Relaxed point defects in MgSn2InAu2 (P-4m2)

Each is one defect in a periodic cell, named by the atoms that it adds and removes. Nearby atoms may have rearranged, and its site needn't be the most stable one. Unless it was free, the lattice is the bulk crystal's, which may come from another functional.

One interstitial H atom (Au12HIn6Mg6Sn12), relaxed in r2SCAN with the lattice free:
37
Lattice="0.0057 13.7522 0.0293 4.5876 -13.7364 6.6595 4.5966 13.7403 -6.6578" pbc="T T T"
Au 4.595 11.461 -5.085
Au 4.671 16.069 -4.997
Au 4.628 20.635 -5.029
Sn 4.606 9.16 -3.334
In 2.321 11.457 -3.339
Sn 4.595 13.743 -3.344
In 6.924 16.023 -3.255
Sn 4.635 18.351 -3.287
In 2.33 20.628 -3.318
In 2.324 16.046 -3.247
Au 6.909 13.543 -1.755
Au 2.322 4.596 -1.612
Au 6.921 4.598 -1.62
Au 6.916 9.118 -1.628
Au 2.322 9.172 -1.61
Au 2.316 13.754 -1.583
H 7.012 0.761 -0.317
Sn 2.318 2.3 0.023
Mg 0.084 4.639 0.005
Mg 4.561 4.636 -0.001
Sn 2.325 6.898 0.007
Sn 6.919 6.87 0.02
Mg 0.026 9.162 -0.006
Mg 4.619 9.159 -0.007
Sn 6.914 11.379 -0.008
Sn 2.321 11.461 -0.002
Mg 0.031 13.762 0.018
Mg 4.614 13.756 0.008
Sn 6.917 2.611 0.252
Au 4.633 -2.285 1.57
Au 4.576 2.313 1.641
Au 4.621 6.89 1.625
In 2.317 -2.402 3.219
Sn 4.63 -4.583 3.322
Sn 4.636 -0.002 3.308
In 2.328 6.878 3.335
Sn 4.616 4.602 3.362
